Relaxed surfaces of SbOBr (P4/nmm)

Miller indices refer to the conventional cell with roughly a = 3.8 Å, c = 8.3 Å. A slab's termination, or an adsorbate's site, needn't be the most stable one. Unless it was free, the lattice is the bulk crystal's, which may come from another functional.

A (001) slab (4 Br, 4 O and 4 Sb atoms), relaxed in r2SCAN+rVV10:
12
Lattice="3.8038 0 0 0 3.8038 0 0 0 28.0098" pbc="T T F"
Br 2.853 2.853 7.118
Sb 0.951 0.951 8.689
O 2.853 0.951 9.896
O 0.951 2.853 9.896
Sb 2.853 2.853 11.105
Br 0.951 0.951 12.656
Br 2.853 2.853 15.353
Sb 0.951 0.951 16.905
O 2.853 0.951 18.113
O 0.951 2.853 18.113
Sb 2.853 2.853 19.321
Br 0.951 0.951 20.892

A (001) slab (6 Br, 6 O and 6 Sb atoms), relaxed in r2SCAN+rVV10 with the first 6 atoms held:
18
Lattice="3.8038 0 0 0 3.8038 0 0 0 36.2202" pbc="T T F"
Br 2.853 2.853 15.35
Sb 0.951 0.951 16.903
O 2.853 0.951 18.11
O 0.951 2.853 18.11
Sb 2.853 2.853 19.318
Br 0.951 0.951 20.87
Br 2.853 2.853 7.118
Sb 0.951 0.951 8.689
O 2.853 0.951 9.896
O 0.951 2.853 9.896
Sb 2.853 2.853 11.105
Br 0.951 0.951 12.656
Br 2.853 2.853 23.564
Sb 0.951 0.951 25.116
O 2.853 0.951 26.324
O 0.951 2.853 26.324
Sb 2.853 2.853 27.532
Br 0.951 0.951 29.103
